Relaxed point defects in Al2Se3 (Cc)

Each is one defect in a periodic cell, named by the atoms that it adds and removes. Nearby atoms may have rearranged, and its site needn't be the most stable one. Unless it was free, the lattice is the bulk crystal's, which may come from another functional.

One Se vacancy (Al20Se29, charge -3, atomic moments summing to 0.4 μB), loosely relaxed in r2SCAN:
49
Lattice="-8.8606 0 6.3386 7.9611 5.9147 6.3425 -7.9611 5.9148 -6.3425" pbc="T T T"
Se -7.676 6.697 -4.01
Al -8.949 4.849 -3.152
Se -5.499 3.042 -0.755
Se -8.777 5.064 -0.758
Se -2.168 5.063 -0.77
Se -12.178 7.063 -0.84
Se -5.64 7.162 -0.835
Se -2.146 8.857 -0.667
Al -9.833 7.384 -0.543
Al -3.177 3.003 0.001
Al -3.474 6.98 0.004
Al -6.54 9.039 0.276
Se -9.931 6.756 2.243
Se -13.336 4.845 2.295
Se -3.253 2.965 2.382
Se -6.63 4.943 2.381
Se -3.195 6.857 2.431
Se -3.165 10.778 2.388
Se -9.907 2.943 2.483
Se 0.163 8.745 2.464
Se -6.516 8.871 2.647
Se 0.088 4.516 2.662
Al -4.453 4.897 3.146
Al -11.158 4.963 3.108
Al -7.52 2.941 3.173
Al -10.572 8.878 3.21
Al 2.489 8.868 3.177
Al 2.285 4.783 3.315
Al -4.233 8.927 3.28
Al -1.006 2.527 3.542
Se -7.721 10.858 5.431
Se 5.816 7.025 5.473
Se -0.888 7.086 5.472
Se -7.614 2.961 5.643
Se -4.232 5.031 5.589
Se -7.674 6.933 5.578
Se 2.593 5.101 5.713
Se -4.225 8.903 5.704
Al -8.835 0.931 6.301
Al -5.269 2.966 6.4
Al -5.512 6.937 6.381
Al 1.242 7.015 6.431
Al -8.671 8.896 6.365
Al -1.866 8.968 6.401
Se -0.888 3.604 6.559
Se -5.082 3.066 8.815
Se -5.351 6.782 8.81
Se 1.422 6.851 8.772
Al -0.621 4.601 9.133

One Al vacancy (Al19Se30, charge -2, atomic moments summing to 0.6 μB), loosely relaxed in r2SCAN:
49
Lattice="-8.8606 0 6.3386 7.9611 5.9147 6.3425 -7.9611 5.9148 -6.3425" pbc="T T T"
Se -8.058 6.865 -4.254
Al -9.052 4.969 -3.234
Se -5.489 6.976 -0.923
Se -8.826 4.972 -0.781
Se -12.213 6.966 -0.83
Se -5.477 2.944 -0.727
Se -2.102 4.964 -0.726
Se -2.085 8.868 -0.741
Se -1.914 1.061 -0.435
Al -10.077 6.91 0.006
Al -3.349 6.927 -0.034
Al -6.502 8.842 0.008
Al -3.155 2.893 0.087
Se -6.564 4.88 2.246
Se -13.305 4.873 2.331
Se -3.281 10.755 2.347
Se 0.12 4.87 2.401
Se -9.892 6.839 2.437
Se -3.158 6.878 2.405
Se -6.582 8.818 2.426
Se 0.166 8.885 2.411
Se -9.887 2.943 2.477
Se -3.241 3.009 2.513
Al -0.874 2.902 3.164
Al -11.155 4.887 3.19
Al 2.292 4.889 3.173
Al -4.453 4.971 3.173
Al -10.971 8.903 3.172
Al -4.274 8.875 3.209
Al 2.471 8.899 3.183
Al -7.518 3.016 3.286
Se -0.897 6.975 5.482
Se -0.864 2.942 5.613
Se -7.572 2.952 5.604
Se -4.154 5.02 5.585
Se 2.536 4.976 5.6
Se -7.648 6.855 5.578
Se -4.259 8.871 5.65
Se -7.537 10.861 5.564
Al -5.341 2.98 6.263
Al -8.54 8.897 6.27
Al -5.484 6.892 6.366
Al 1.242 6.907 6.369
Al -1.918 8.852 6.383
Se -1.959 4.848 8.635
Se -5.325 2.959 8.74
Se 1.422 6.838 8.765
Se -5.283 6.85 8.806
Al 0.168 4.883 9.603

One interstitial Al atom (Al21Se30, charge +2, atomic moments summing to 0.3 μB), loosely relaxed in r2SCAN:
51
Lattice="-8.8606 0 6.3386 7.9611 5.9147 6.3425 -7.9611 5.9148 -6.3425" pbc="T T T"
Se -7.779 6.833 -3.874
Al -9.077 4.894 -3.173
Se -8.782 4.953 -0.754
Se -2.127 4.952 -0.768
Se -5.547 6.932 -0.841
Se -5.519 2.936 -0.694
Se -2.157 8.901 -0.686
Al -3.164 2.888 0.012
Al -10.106 6.807 0.034
Al -3.391 6.895 -0.002
Al -6.6 8.817 0.005
Al -0.024 1.021 0.068
Al -12.888 5.021 0.245
Se -6.649 4.866 2.331
Se 0.107 4.857 2.332
Se -3.231 2.926 2.45
Se -3.16 6.816 2.425
Se -9.916 6.873 2.435
Se -3.298 10.826 2.394
Se -9.997 2.901 2.47
Se -6.62 8.799 2.45
Se 0.077 8.797 2.462
Se -13.488 4.948 2.596
Al -11.129 4.918 3.141
Al -4.486 4.89 3.15
Al -4.279 8.848 3.064
Al -7.639 2.965 3.205
Al -0.913 2.974 3.218
Al 2.233 4.881 3.223
Al 2.36 8.754 3.247
Al -10.963 8.932 3.222
Se -4.339 1.155 5.401
Se -7.713 6.91 5.449
Se -0.965 6.94 5.516
Se 5.815 6.891 5.504
Se -0.992 2.93 5.65
Se -7.695 2.983 5.648
Se 2.471 4.942 5.634
Se -4.217 4.963 5.597
Se -4.28 8.733 5.578
Se -7.476 10.863 5.665
Al -5.409 3.048 6.416
Al -5.614 6.78 6.37
Al 1.188 6.881 6.358
Al -8.699 8.772 6.385
Al -1.895 8.868 6.404
Se -5.343 2.934 8.822
Se -1.978 4.931 8.763
Se -5.319 6.82 8.776
Se 1.437 6.854 8.787
Al 0.21 4.898 9.491

Se in place of one Al atom (Al19Se31, charge +3), loosely relaxed in r2SCAN:
50
Lattice="-8.8606 0 6.3386 7.9611 5.9147 6.3425 -7.9611 5.9148 -6.3425" pbc="T T T"
Se -7.449 6.784 -3.924
Al -8.962 4.948 -3.133
Se -12.142 7.058 -0.972
Se -5.635 2.968 -0.852
Se -5.613 6.951 -0.802
Se -2.185 8.971 -0.799
Se -8.761 5.04 -0.699
Se -2.141 5.013 -0.724
Al -3.353 3.048 -0.068
Al -3.421 6.985 -0.054
Al -0.033 1.064 -0.008
Al -10.099 6.918 0.092
Al -6.485 8.87 0.155
Se -6.139 4.46 2.116
Se -4.008 3.179 2.327
Se 0.161 4.69 2.263
Se -13.306 4.846 2.259
Se -3.136 10.972 2.338
Se -2.988 7.05 2.377
Se 0.134 8.88 2.413
Se -9.882 2.88 2.459
Se -9.821 6.693 2.485
Se -6.4 8.751 2.573
Al 2.465 8.872 3.102
Al -7.596 2.787 3.21
Al -11.191 4.824 3.198
Al 2.37 4.867 3.192
Al -10.956 8.689 3.152
Al -4.082 9.064 3.245
Se -0.756 2.78 3.26
Al -4.27 5.337 3.358
Se -0.983 6.961 5.447
Se -7.694 10.913 5.531
Se -7.615 3.012 5.589
Se 2.511 4.958 5.601
Se -4.228 5.095 5.692
Se -7.705 6.887 5.653
Se 5.712 7.008 5.696
Se -4.253 8.985 5.659
Se -0.982 3.25 6.113
Al 1.181 6.884 6.247
Al -5.273 2.955 6.308
Al -8.732 8.863 6.333
Al -5.512 7.028 6.408
Al -1.919 8.881 6.359
Se -1.759 4.481 8.262
Se -5.297 2.897 8.742
Se 1.451 6.739 8.688
Se -5.248 6.832 8.811
Al 0.304 4.791 9.481

Se in place of one Al atom (Al19Se31, charge +4, atomic moments summing to 0.6 μB), relaxed in r2SCAN:
50
Lattice="-8.8606 0 6.3386 7.9611 5.9147 6.3425 -7.9611 5.9148 -6.3425" pbc="T T T"
Se -7.402 6.805 -3.925
Al -8.882 4.977 -3.117
Se -5.638 2.966 -0.861
Se -12.183 6.954 -0.877
Se -5.61 6.921 -0.801
Se -2.189 8.963 -0.808
Se -8.741 5.026 -0.686
Se -2.13 4.974 -0.714
Al -3.408 6.968 -0.071
Al -0.006 1.05 -0.004
Al -3.372 3.03 -0.046
Al -10.066 6.91 0.105
Al -6.491 8.857 0.129
Se -6.134 4.48 2.115
Se 0.158 4.704 2.25
Se -13.305 4.868 2.272
Se -4.018 3.2 2.351
Se -2.968 7.091 2.364
Se 0.12 8.888 2.391
Se -9.901 2.864 2.463
Se -9.799 6.694 2.499
Se -3.153 11.145 2.512
Se -6.397 8.767 2.551
Al -10.961 8.689 3.137
Al 2.458 8.867 3.09
Al -7.605 2.798 3.184
Se -0.74 2.789 3.241
Al -11.169 4.822 3.201
Al 2.371 4.866 3.175
Al -4.097 9.081 3.231
Al -4.264 5.378 3.351
Se -0.998 6.953 5.422
Se -7.694 10.908 5.508
Se -7.631 3.013 5.565
Se 2.502 4.945 5.585
Se -7.704 6.874 5.641
Se -4.217 5.087 5.683
Se -4.261 9.002 5.657
Se 5.667 6.904 5.867
Se -0.992 3.243 6.098
Al 1.17 6.876 6.219
Al -5.288 2.961 6.284
Al -8.728 8.856 6.302
Al -5.51 7.021 6.394
Al -1.927 8.866 6.355
Se -1.77 4.48 8.237
Se -5.3 2.89 8.723
Se 1.439 6.749 8.659
Se -5.25 6.838 8.801
Al 0.292 4.801 9.455

Se in place of one Al atom (Al19Se31, charge +2, atomic moments summing to 0.6 μB), loosely relaxed in r2SCAN:
50
Lattice="-8.8606 0 6.3386 7.9611 5.9147 6.3425 -7.9611 5.9148 -6.3425" pbc="T T T"
Se -7.423 6.726 -3.95
Al -8.958 4.912 -3.149
Se -12.188 6.993 -0.881
Se -5.608 7.017 -0.851
Se -5.559 3.02 -0.769
Se -2.164 8.957 -0.778
Se -8.777 5.049 -0.72
Se -2.157 5.014 -0.744
Al -3.252 2.994 0.01
Al -3.431 6.976 -0.037
Al -10.101 6.93 0.095
Al -6.501 8.898 0.154
Se -13.344 4.833 2.245
Se -6.599 4.863 2.245
Se 0.178 4.744 2.265
Se -3.133 10.878 2.317
Se -3.484 3.003 2.413
Se -3.101 6.902 2.379
Se 0.15 8.829 2.438
Se -9.947 2.87 2.466
Se -9.847 6.708 2.492
Se -6.42 8.81 2.561
Se -0.767 2.808 3.19
Al -7.62 2.98 3.186
Al -11.219 4.827 3.186
Al 2.383 4.871 3.222
Al -4.47 5.059 3.159
Al -10.95 8.717 3.166
Al 2.479 8.857 3.164
Al -4.08 8.964 3.225
Se -0.941 6.993 5.468
Se -7.653 10.88 5.526
Se -7.619 2.996 5.605
Se -4.239 5.041 5.569
Se 2.498 5.003 5.63
Se -7.694 6.879 5.618
Se 5.78 6.977 5.605
Se -4.252 8.947 5.641
Se -1.001 3.259 6.118
Al -8.848 1.026 6.307
Al -5.278 2.967 6.298
Al 1.212 6.965 6.31
Al -8.702 8.837 6.345
Al -5.491 6.962 6.354
Al -1.925 8.895 6.374
Se -1.766 4.534 8.291
Se -5.289 2.921 8.747
Se 1.46 6.872 8.74
Se -5.26 6.819 8.786
Al 0.333 4.877 9.468

Al in place of one Se atom (Al21Se29, charge -4, atomic moments summing to 0.2 μB), loosely relaxed in r2SCAN:
50
Lattice="-8.8606 0 6.3386 7.9611 5.9147 6.3425 -7.9611 5.9148 -6.3425" pbc="T T T"
Se -7.74 6.85 -3.901
Al -8.956 4.94 -3.156
Se -8.828 5.004 -0.772
Se -12.214 6.847 -0.819
Se -5.552 6.935 -0.783
Se -2.143 8.844 -0.771
Se -5.526 2.919 -0.746
Se -2.116 4.949 -0.722
Al -9.899 7.472 -0.339
Al -7.023 8.833 -0.275
Al -3.419 6.895 0.009
Al -0.006 0.992 0.089
Al -3.204 2.941 0.113
Se 0.147 4.739 2.339
Se -13.275 4.8 2.332
Se -6.602 4.858 2.338
Se -3.145 10.725 2.303
Se -9.897 2.909 2.45
Se -9.896 6.774 2.356
Se -3.135 6.843 2.437
Se -6.481 8.84 2.427
Se 0.177 8.824 2.43
Se -3.127 2.977 2.485
Al -4.405 4.862 3.096
Al -10.924 8.755 3.097
Al -7.568 2.934 3.189
Al -11.119 4.919 3.195
Al 2.249 4.86 3.207
Al 2.504 8.835 3.179
Al -4.229 8.884 3.208
Al -0.721 3.063 3.96
Se -7.691 6.95 5.473
Se -0.907 6.951 5.514
Se 5.825 7.004 5.502
Se -7.576 2.915 5.611
Se 2.618 4.935 5.574
Se -4.29 4.988 5.56
Se -4.216 8.854 5.643
Se -7.602 10.873 5.595
Al -5.194 2.837 6.338
Al -1.359 3.968 6.308
Al 1.294 6.782 6.279
Al -5.543 6.925 6.312
Al -8.691 8.844 6.343
Al -1.86 8.92 6.343
Se -5.303 6.806 8.725
Se 1.467 6.816 8.723
Se -5.293 2.931 8.769
Se -1.969 4.906 8.815
Al 0.287 4.83 9.492
